Relaxed structures: P63/mmc VP(10-10) on F-43m ZnTe(110)

4 cells of VP(10-10) on 3 of ZnTe(110), with [0001] along [001]; the film is strained by +2.9% and −1.8% in the plane and +0.3% along its normal. The learned potential PET-MAD placed the film on the substrate, for up to three pairs of terminations. DFT then relaxed up to 6 Å on each side of the interface, with the rest of the substrate held and the rest of the film rigid, and the same atoms of each slab alone.

The interface (40 P, 27 Te, 40 V and 27 Zn atoms), relaxed in r2SCAN+rVV10:
134
Lattice="0 6.0853 0 -12.909 0 0 0 0 44.8" pbc="T T F"
Te -10.761 4.4 6.558
Te -6.458 4.4 6.558
Te -2.155 4.4 6.558
Zn -8.611 5.62 7.286
Zn -4.308 5.62 7.286
Zn -0.005 5.62 7.286
Zn -10.759 3.059 8.819
Zn -6.456 3.059 8.819
Zn -2.153 3.059 8.819
Te -8.609 1.528 8.924
Te -4.306 1.528 8.924
Te -0.003 1.528 8.924
Te -10.757 4.547 11.027
Te -6.454 4.547 11.027
Te -2.151 4.547 11.027
Zn -8.605 6.075 11.07
Zn -4.302 6.075 11.07
Zn 0.001 6.075 11.07
Te -8.606 1.521 13.193
Te -4.303 1.521 13.193
Te 0 1.521 13.193
Zn -10.758 3.043 13.193
Zn -6.455 3.043 13.193
Zn -2.151 3.043 13.193
Zn -8.606 0 15.345
Zn -4.303 0 15.345
Zn 0 0 15.345
Te -10.758 4.564 15.345
Te -6.455 4.564 15.345
Te -2.151 4.564 15.345
Te -8.606 1.521 17.496
Te -4.303 1.521 17.496
Te 0 1.521 17.496
Zn -10.758 3.043 17.496
Zn -6.455 3.043 17.496
Zn -2.151 3.043 17.496
Te -2.143 4.586 19.608
Zn -12.869 6.038 19.589
Zn -4.325 6.039 19.589
Zn -8.597 0.059 19.697
Te -10.715 4.553 19.676
Te -6.48 4.553 19.676
Te -4.264 1.522 21.674
Te -0.01 1.523 21.674
Zn -2.137 3.032 21.701
Te -8.591 1.545 21.897
Zn -10.797 3.037 21.852
Zn -6.385 3.037 21.852
Zn -4.129 0.092 23.825
Zn -0.128 0.093 23.825
Te -2.128 4.463 23.94
Te -10.976 4.543 24.03
Te -6.19 4.542 24.03
Zn -8.582 0.032 24.074
P -10.05 1.586 25.622
P -7.109 1.585 25.622
P -3.806 1.618 25.593
P -0.446 1.619 25.594
V -11.653 3.123 26.432
V -5.508 3.123 26.432
V -2.125 3.129 26.414
V -2.126 0.151 26.509
V -11.776 0.169 26.571
V -5.383 0.17 26.574
V -8.58 0.159 26.749
V -8.579 3.123 26.69
P -3.774 4.656 27.277
P -0.476 4.656 27.276
P -10.181 4.676 27.403
P -6.978 4.676 27.403
P -2.125 1.644 28.274
P -11.797 1.65 28.317
P -5.362 1.651 28.318
P -8.579 1.65 28.441
V -3.738 0.11 29.132
V -0.511 0.11 29.132
V -10.218 0.107 29.233
V -6.941 0.107 29.233
V -10.217 3.175 29.226
V -6.942 3.175 29.227
V -3.721 3.165 29.153
V -0.528 3.165 29.152
P -11.837 4.679 30.095
P -8.579 4.682 30.115
P -5.321 4.678 30.095
P -2.124 4.683 30.073
P -10.193 1.639 31.026
P -6.966 1.639 31.026
P -3.738 1.639 31.026
P -0.511 1.639 31.026
V -11.806 0.117 31.921
V -8.579 0.117 31.921
V -5.352 0.117 31.921
V -2.125 0.117 31.921
V -11.806 3.16 31.921
V -8.579 3.16 31.921
V -5.352 3.16 31.921
V -2.125 3.16 31.921
P -10.193 4.682 32.817
P -6.966 4.682 32.817
P -3.738 4.682 32.817
P -0.511 4.682 32.817
P -11.807 1.639 33.737
P -8.58 1.639 33.737
P -5.353 1.639 33.737
P -2.126 1.639 33.737
V -10.194 0.138 34.632
V -6.967 0.138 34.632
V -3.74 0.138 34.632
V -0.513 0.138 34.632
V -10.195 3.138 34.632
V -6.968 3.138 34.632
V -3.741 3.138 34.632
V -0.513 3.138 34.632
P -11.807 4.681 35.456
P -8.579 4.681 35.456
P -5.352 4.681 35.456
P -2.125 4.681 35.456
P -10.195 1.639 36.556
P -6.968 1.639 36.556
P -3.74 1.639 36.556
P -0.513 1.639 36.556
V -11.811 0.019 37.235
V -8.583 0.019 37.235
V -5.356 0.019 37.235
V -2.129 0.019 37.235
V -11.811 3.256 37.236
V -8.584 3.256 37.236
V -5.357 3.256 37.236
V -2.13 3.256 37.236
P -10.197 4.681 38.289
P -6.969 4.681 38.289
P -3.742 4.681 38.289
P -0.515 4.681 38.289

The strained slab of P63/mmc VP(10-10) alone (40 P and 40 V atoms), relaxed in r2SCAN+rVV10:
80
Lattice="0 6.0853 0 -12.909 0 0 0 0 25.92" pbc="T T F"
P -10.187 1.652 6.617
P -6.96 1.652 6.617
P -3.733 1.652 6.617
P -0.506 1.652 6.617
V -11.8 0.203 7.616
V -8.574 0.203 7.616
V -5.346 0.203 7.616
V -2.12 0.203 7.616
V -11.801 3.102 7.616
V -8.573 3.102 7.616
V -5.347 3.102 7.616
V -2.119 3.102 7.616
P -10.187 4.695 8.347
P -6.96 4.695 8.347
P -3.733 4.695 8.347
P -0.505 4.695 8.347
P -11.8 1.652 9.377
P -8.573 1.652 9.377
P -5.346 1.652 9.377
P -2.119 1.652 9.377
V -10.187 0.113 10.239
V -6.959 0.113 10.24
V -3.732 0.113 10.239
V -0.505 0.113 10.24
V -10.187 3.191 10.24
V -6.96 3.191 10.239
V -3.732 3.191 10.239
V -0.505 3.191 10.239
P -11.8 4.695 11.132
P -8.573 4.695 11.132
P -5.346 4.695 11.132
P -2.119 4.695 11.132
P -10.186 1.652 12.066
P -6.959 1.652 12.066
P -3.732 1.652 12.066
P -0.505 1.652 12.066
V -11.8 0.131 12.962
V -8.573 0.131 12.962
V -5.346 0.131 12.962
V -2.118 0.131 12.962
V -11.8 3.174 12.961
V -8.573 3.174 12.961
V -5.346 3.174 12.961
V -2.118 3.174 12.961
P -10.186 4.695 13.858
P -6.959 4.695 13.858
P -3.732 4.695 13.858
P -0.505 4.695 13.858
P -11.801 1.652 14.777
P -8.574 1.652 14.777
P -5.346 1.652 14.777
P -2.119 1.652 14.777
V -10.188 0.151 15.673
V -6.961 0.151 15.673
V -3.734 0.151 15.673
V -0.506 0.151 15.673
V -10.189 3.151 15.673
V -6.961 3.151 15.673
V -3.734 3.151 15.673
V -0.507 3.151 15.673
P -11.8 4.694 16.496
P -8.573 4.694 16.496
P -5.346 4.694 16.496
P -2.118 4.694 16.496
P -10.188 1.652 17.597
P -6.961 1.652 17.597
P -3.734 1.652 17.597
P -0.507 1.652 17.597
V -11.804 0.032 18.275
V -8.577 0.032 18.275
V -5.35 0.032 18.275
V -2.123 0.032 18.275
V -11.805 3.269 18.277
V -8.578 3.269 18.277
V -5.351 3.269 18.277
V -2.123 3.269 18.277
P -10.19 4.695 19.329
P -6.963 4.695 19.329
P -3.736 4.695 19.329
P -0.508 4.695 19.329
